Relaxed structures from a DFT study of Ru(PF3)3 adsorbed on Ru/Si-terminated CsCl-type RuSi(110)

They can include metastable forms and reference structures, such as a clean host or a free molecule. Learned potentials proposed many of the starting structures, and made any amorphous part.

A slab (F9P3Ru57Si56), relaxed in rev-vdW-DF2 with the first 56 atoms held:
125
Lattice="14.3579 0 0 -4.786 11.8446 0 0 0 25" pbc="T T F"
Si 3.59 0 6
Si 10.768 0 6
Ru 1.196 0.846 6
Ru 8.375 0.846 6
Si 5.982 1.692 6
Si 13.161 1.692 6
Ru 3.59 2.538 6
Ru 10.768 2.538 6
Si 1.196 3.384 6
Si 8.375 3.384 6
Ru -1.196 4.23 6
Ru 5.982 4.23 6
Si 3.59 5.076 6
Si 10.768 5.076 6
Ru 1.196 5.922 6
Ru 8.375 5.922 6
Si -1.196 6.768 6
Si 5.982 6.768 6
Ru 3.59 7.614 6
Ru 10.768 7.614 6
Si 1.197 8.46 6
Si 8.375 8.46 6
Ru -1.196 9.306 6
Ru 5.982 9.306 6
Si -3.59 10.152 6
Si 3.59 10.152 6
Ru 1.197 10.999 6
Ru 8.375 10.999 6
Si 0 0 8.072
Si 7.179 0 8.072
Ru 4.786 0.846 8.072
Ru 11.965 0.846 8.072
Si 2.393 1.692 8.072
Si 9.572 1.692 8.072
Ru 0 2.538 8.072
Ru 7.179 2.538 8.072
Si 4.786 3.384 8.072
Si 11.965 3.384 8.072
Ru 2.393 4.23 8.072
Ru 9.572 4.23 8.072
Si 0 5.076 8.072
Si 7.179 5.076 8.072
Ru -2.393 5.922 8.072
Ru 4.786 5.922 8.072
Si 2.393 6.768 8.072
Si 9.572 6.768 8.072
Ru 0 7.614 8.072
Ru 7.179 7.614 8.072
Si -2.393 8.46 8.072
Si 4.786 8.46 8.072
Ru 2.393 9.306 8.072
Ru 9.572 9.306 8.072
Si 0 10.152 8.072
Si 7.179 10.152 8.072
Ru -2.393 10.999 8.072
Ru 4.786 10.999 8.072
Ru 1.195 0.841 10.082
Ru 8.37 0.857 10.086
Ru 3.592 2.54 10.083
Ru 10.772 2.529 10.08
Ru -1.195 4.23 10.082
Ru 5.982 4.242 10.08
Ru 1.203 5.932 10.083
Ru 8.385 5.915 10.086
Ru 3.6 7.619 10.1
Ru 10.764 7.622 10.083
Ru -1.194 9.308 10.086
Ru 5.987 9.31 10.087
Ru 1.207 10.992 10.083
Ru 8.371 10.999 10.097
Si 3.593 0 10.179
Si 10.766 0.007 10.189
Si 5.982 1.698 10.18
Si 13.163 1.697 10.191
Si 1.196 3.384 10.177
Si 8.376 3.383 10.184
Si 3.586 5.072 10.19
Si 10.768 5.071 10.181
Si -1.202 6.766 10.179
Si 5.982 6.767 10.194
Si 1.191 8.458 10.189
Si 8.38 8.457 10.188
Si -3.584 10.152 10.189
Si 3.589 10.151 10.194
Ru 4.792 0.838 12.116
Ru 11.971 0.862 12.125
Ru 0.02 2.547 12.121
Ru 7.158 2.557 12.122
Ru 2.367 4.217 12.123
Ru 9.591 4.211 12.122
Ru 4.769 5.895 12.126
Ru 11.955 5.923 12.117
Ru -0.027 7.595 12.126
Ru 7.194 7.594 12.122
Ru 2.367 9.295 12.125
Ru 9.585 9.311 12.122
Ru -2.376 11.016 12.124
Ru 4.772 11.02 12.122
Si 0.031 0.026 12.239
Si 7.187 0.018 12.239
Si 7.202 5.081 12.237
Si 2.413 1.698 12.325
Si 9.556 1.687 12.269
Si 4.752 3.352 12.301
Si 11.992 3.403 12.3
Si -0.022 5.069 12.326
Si 2.356 6.74 12.254
Si 9.566 6.76 12.272
Si 4.749 8.427 12.329
Si -2.389 8.466 12.293
Si -0.02 10.14 12.289
Si 7.184 10.162 12.276
Ru 6.004 9.32 14.265
F 2.797 9.715 15.045
F 5.336 6.161 15.06
F 12.459 0.14 15.356
P 6.236 7.435 15.388
F 9.063 10.047 15.355
P 4.294 10.148 15.384
F 7.628 6.688 15.492
P 7.521 10.408 15.464
F 4.041 11.707 15.495
F 5.939 7.467 16.94
F 4.217 9.848 16.934
F 7.416 10.332 17.039

A slab (F9P3Ru57Si56), relaxed in rev-vdW-DF2 with the first 56 atoms held:
125
Lattice="14.3579 0 0 -4.786 11.8446 0 0 0 25" pbc="T T F"
Si 3.59 0 6
Si 10.768 0 6
Ru 1.196 0.846 6
Ru 8.375 0.846 6
Si 5.982 1.692 6
Si 13.161 1.692 6
Ru 3.59 2.538 6
Ru 10.768 2.538 6
Si 1.196 3.384 6
Si 8.375 3.384 6
Ru -1.196 4.23 6
Ru 5.982 4.23 6
Si 3.59 5.076 6
Si 10.768 5.076 6
Ru 1.196 5.922 6
Ru 8.375 5.922 6
Si -1.196 6.768 6
Si 5.982 6.768 6
Ru 3.59 7.614 6
Ru 10.768 7.614 6
Si 1.197 8.46 6
Si 8.375 8.46 6
Ru -1.196 9.306 6
Ru 5.982 9.306 6
Si -3.59 10.152 6
Si 3.59 10.152 6
Ru 1.197 10.999 6
Ru 8.375 10.999 6
Si 0 0 8.072
Si 7.179 0 8.072
Ru 4.786 0.846 8.072
Ru 11.965 0.846 8.072
Si 2.393 1.692 8.072
Si 9.572 1.692 8.072
Ru 0 2.538 8.072
Ru 7.179 2.538 8.072
Si 4.786 3.384 8.072
Si 11.965 3.384 8.072
Ru 2.393 4.23 8.072
Ru 9.572 4.23 8.072
Si 0 5.076 8.072
Si 7.179 5.076 8.072
Ru -2.393 5.922 8.072
Ru 4.786 5.922 8.072
Si 2.393 6.768 8.072
Si 9.572 6.768 8.072
Ru 0 7.614 8.072
Ru 7.179 7.614 8.072
Si -2.393 8.46 8.072
Si 4.786 8.46 8.072
Ru 2.393 9.306 8.072
Ru 9.572 9.306 8.072
Si 0 10.152 8.072
Si 7.179 10.152 8.072
Ru -2.393 10.999 8.072
Ru 4.786 10.999 8.072
Ru 8.381 0.836 10.086
Ru 1.198 0.851 10.082
Ru 3.593 2.538 10.097
Ru 10.759 2.544 10.082
Ru -1.199 4.229 10.086
Ru 5.979 4.227 10.087
Ru 1.202 5.915 10.083
Ru 8.364 5.919 10.1
Ru 3.58 7.622 10.086
Ru 10.763 7.605 10.083
Ru -1.198 9.306 10.082
Ru 5.984 9.294 10.081
Ru 1.193 11.007 10.08
Ru 8.373 10.996 10.083
Si 5.985 1.686 10.189
Si 13.157 1.692 10.179
Si 1.191 3.384 10.189
Si 8.375 3.385 10.194
Si 3.585 5.08 10.188
Si 10.775 5.079 10.189
Si -1.191 6.77 10.18
Si 5.983 6.77 10.194
Si 1.197 8.465 10.181
Si 8.379 8.465 10.191
Si -3.588 10.152 10.177
Si 3.589 10.154 10.184
Si -1.198 11.84 10.191
Si 5.983 11.839 10.18
Ru 4.779 0.83 12.124
Ru 11.958 0.854 12.116
Ru -0.017 2.521 12.123
Ru 7.193 2.516 12.123
Ru 2.379 4.226 12.123
Ru 9.598 4.243 12.123
Ru -2.366 5.941 12.126
Ru 4.772 5.942 12.121
Ru 0.01 7.613 12.117
Ru 7.194 7.642 12.127
Ru 2.374 9.326 12.122
Ru 9.598 9.319 12.122
Ru -2.412 10.989 12.122
Ru 4.807 10.979 12.122
Si 2.362 1.665 12.239
Si 9.565 1.675 12.239
Si 4.762 8.455 12.239
Si 7.194 0.004 12.267
Si 4.78 3.374 12.276
Si 11.983 3.396 12.292
Si -0.004 5.071 12.291
Si 7.217 5.107 12.33
Si 2.401 6.777 12.273
Si 9.609 6.796 12.254
Si -2.37 8.468 12.326
Si -0.028 10.134 12.301
Si 7.213 10.186 12.299
Si 9.552 11.838 12.325
Ru 5.957 4.218 14.266
F 6.746 7.363 15.017
F 9.13 3.689 15.098
F 2.853 3.647 15.312
F 4.156 1.652 15.393
P 7.614 3.3 15.394
P 5.821 6.115 15.383
F 7.809 1.731 15.478
P 4.377 3.222 15.462
F 4.455 6.904 15.518
F 6.163 6.09 16.925
F 4.455 3.337 17.036
F 7.664 3.563 16.952

A slab (F9P3Ru57Si56), relaxed in rev-vdW-DF2 with the first 56 atoms held:
125
Lattice="14.3579 0 0 -4.786 11.8446 0 0 0 25" pbc="T T F"
Si 3.59 0 6
Si 10.768 0 6
Ru 1.196 0.846 6
Ru 8.375 0.846 6
Si 5.982 1.692 6
Si 13.161 1.692 6
Ru 3.59 2.538 6
Ru 10.768 2.538 6
Si 1.196 3.384 6
Si 8.375 3.384 6
Ru -1.196 4.23 6
Ru 5.982 4.23 6
Si 3.59 5.076 6
Si 10.768 5.076 6
Ru 1.196 5.922 6
Ru 8.375 5.922 6
Si -1.196 6.768 6
Si 5.982 6.768 6
Ru 3.59 7.614 6
Ru 10.768 7.614 6
Si 1.197 8.46 6
Si 8.375 8.46 6
Ru -1.196 9.306 6
Ru 5.982 9.306 6
Si -3.59 10.152 6
Si 3.59 10.152 6
Ru 1.197 10.999 6
Ru 8.375 10.999 6
Si 0 0 8.072
Si 7.179 0 8.072
Ru 4.786 0.846 8.072
Ru 11.965 0.846 8.072
Si 2.393 1.692 8.072
Si 9.572 1.692 8.072
Ru 0 2.538 8.072
Ru 7.179 2.538 8.072
Si 4.786 3.384 8.072
Si 11.965 3.384 8.072
Ru 2.393 4.23 8.072
Ru 9.572 4.23 8.072
Si 0 5.076 8.072
Si 7.179 5.076 8.072
Ru -2.393 5.922 8.072
Ru 4.786 5.922 8.072
Si 2.393 6.768 8.072
Si 9.572 6.768 8.072
Ru 0 7.614 8.072
Ru 7.179 7.614 8.072
Si -2.393 8.46 8.072
Si 4.786 8.46 8.072
Ru 2.393 9.306 8.072
Ru 9.572 9.306 8.072
Si 0 10.152 8.072
Si 7.179 10.152 8.072
Ru -2.393 10.999 8.072
Ru 4.786 10.999 8.072
Ru 1.19 0.851 10.081
Ru 8.38 0.85 10.097
Ru 3.588 2.539 10.086
Ru 10.77 2.534 10.083
Ru -1.206 4.231 10.097
Ru 5.989 4.224 10.082
Ru 1.194 5.915 10.083
Ru 8.367 5.931 10.087
Ru 3.59 7.616 10.084
Ru 10.769 7.604 10.078
Ru -1.197 9.305 10.083
Ru 5.982 9.316 10.079
Ru 1.2 11.004 10.083
Ru 8.382 10.991 10.086
Si 3.585 -0.001 10.179
Si 5.977 1.69 10.189
Si 13.163 1.693 10.192
Si 1.202 3.386 10.188
Si 8.375 3.385 10.19
Si 3.594 5.078 10.181
Si 10.767 5.078 10.19
Si -1.193 6.772 10.189
Si 5.982 6.773 10.181
Si 1.197 8.46 10.179
Si 8.376 8.46 10.184
Si -3.589 10.146 10.18
Si 3.586 10.147 10.19
Si 5.982 11.842 10.192
Ru 4.764 0.828 12.123
Ru 11.984 0.82 12.123
Ru 0.021 2.549 12.119
Ru 7.157 2.534 12.123
Ru 2.411 4.249 12.127
Ru 9.569 4.236 12.119
Ru -2.384 5.947 12.123
Ru 4.796 5.918 12.118
Ru 0.023 7.624 12.122
Ru 7.16 7.633 12.122
Ru 2.372 9.296 12.125
Ru 9.592 9.286 12.121
Ru -2.4 11.004 12.117
Ru 4.771 10.978 12.121
Si 7.196 10.154 12.247
Si 9.57 11.831 12.249
Si 2.402 1.7 12.299
Si 9.552 1.669 12.314
Si 4.769 3.375 12.284
Si 11.992 3.406 12.318
Si 0.027 5.1 12.254
Si 7.197 5.09 12.258
Si 2.415 6.775 12.323
Si 9.548 6.755 12.257
Si 4.758 8.438 12.307
Si -2.361 8.489 12.295
Si -0.018 10.145 12.325
Si 2.363 11.82 12.253
Ru 10.794 2.502 14.283
F 7.564 2.919 15.061
F 11.406 5.695 15.086
F 13.474 0.824 15.341
F 6.742 11.269 15.342
P 11.898 0.964 15.404
P 8.934 2.206 15.453
P 11.659 4.17 15.462
F 8.34 0.745 15.618
F -1.125 4.276 15.622
F 11.806 1.093 16.983
F 8.919 2.597 16.98
F 11.298 4.29 16.992

A slab (F9P3Ru57Si56), relaxed in rev-vdW-DF2 with the first 56 atoms held:
125
Lattice="14.3579 0 0 -4.786 11.8446 0 0 0 25" pbc="T T F"
Si 3.59 0 6
Si 10.768 0 6
Ru 1.196 0.846 6
Ru 8.375 0.846 6
Si 5.982 1.692 6
Si 13.161 1.692 6
Ru 3.59 2.538 6
Ru 10.768 2.538 6
Si 1.196 3.384 6
Si 8.375 3.384 6
Ru -1.196 4.23 6
Ru 5.982 4.23 6
Si 3.59 5.076 6
Si 10.768 5.076 6
Ru 1.196 5.922 6
Ru 8.375 5.922 6
Si -1.196 6.768 6
Si 5.982 6.768 6
Ru 3.59 7.614 6
Ru 10.768 7.614 6
Si 1.197 8.46 6
Si 8.375 8.46 6
Ru -1.196 9.306 6
Ru 5.982 9.306 6
Si -3.59 10.152 6
Si 3.59 10.152 6
Ru 1.197 10.999 6
Ru 8.375 10.999 6
Si 0 0 8.072
Si 7.179 0 8.072
Ru 4.786 0.846 8.072
Ru 11.965 0.846 8.072
Si 2.393 1.692 8.072
Si 9.572 1.692 8.072
Ru 0 2.538 8.072
Ru 7.179 2.538 8.072
Si 4.786 3.384 8.072
Si 11.965 3.384 8.072
Ru 2.393 4.23 8.072
Ru 9.572 4.23 8.072
Si 0 5.076 8.072
Si 7.179 5.076 8.072
Ru -2.393 5.922 8.072
Ru 4.786 5.922 8.072
Si 2.393 6.768 8.072
Si 9.572 6.768 8.072
Ru 0 7.614 8.072
Ru 7.179 7.614 8.072
Si -2.393 8.46 8.072
Si 4.786 8.46 8.072
Ru 2.393 9.306 8.072
Ru 9.572 9.306 8.072
Si 0 10.152 8.072
Si 7.179 10.152 8.072
Ru -2.393 10.999 8.072
Ru 4.786 10.999 8.072
Ru 1.197 0.836 10.078
Ru 8.376 0.848 10.084
Ru 3.589 2.536 10.083
Ru 10.768 2.548 10.079
Ru -1.19 4.223 10.086
Ru 5.986 4.236 10.083
Ru 1.19 5.928 10.081
Ru 8.38 5.926 10.097
Ru 3.589 7.615 10.086
Ru 10.771 7.611 10.083
Ru -1.205 9.307 10.097
Ru 5.99 9.3 10.081
Ru 1.194 10.991 10.083
Ru 8.367 11.008 10.087
Si 3.592 0.004 10.189
Si 10.768 0.005 10.181
Si 5.983 1.692 10.179
Si 13.162 1.692 10.184
Si 1.197 3.378 10.18
Si 8.372 3.379 10.19
Si 3.585 5.076 10.179
Si 10.768 5.074 10.192
Si -1.195 6.769 10.192
Si 5.977 6.767 10.189
Si 1.202 8.463 10.188
Si 8.375 8.461 10.19
Si -3.591 10.155 10.19
Si 3.594 10.154 10.181
Ru 4.809 0.856 12.122
Ru 11.946 0.865 12.122
Ru 0.02 2.517 12.121
Ru 7.158 2.528 12.125
Ru 2.386 4.235 12.117
Ru 9.557 4.21 12.121
Ru -2.374 5.896 12.124
Ru 4.764 5.904 12.123
Ru 0.021 7.625 12.119
Ru 7.157 7.61 12.123
Ru 2.411 9.325 12.127
Ru 9.569 9.312 12.119
Ru -2.384 11.024 12.123
Ru 4.796 10.994 12.118
Si 11.982 3.386 12.247
Si -0.002 5.063 12.25
Si 7.201 0.007 12.323
Si 2.425 1.72 12.295
Si 9.543 1.67 12.307
Si 4.768 3.377 12.325
Si 7.149 5.052 12.253
Si 9.552 6.745 12.315
Si 2.402 6.777 12.299
Si -2.366 8.482 12.317
Si 4.769 8.451 12.283
Si 0.027 10.176 12.254
Si 7.197 10.167 12.258
Si 9.548 11.831 12.257
Ru 10.795 7.579 14.283
F 7.565 8.009 15.058
F -2.933 10.769 15.083
F 11.512 4.498 15.339
F -0.893 5.888 15.345
P 11.889 6.035 15.404
P 8.933 7.295 15.454
P -2.687 9.243 15.46
F 8.336 5.837 15.627
F -1.112 9.342 15.617
F 11.794 6.162 16.983
F 8.919 7.695 16.979
F -3.045 9.365 16.991
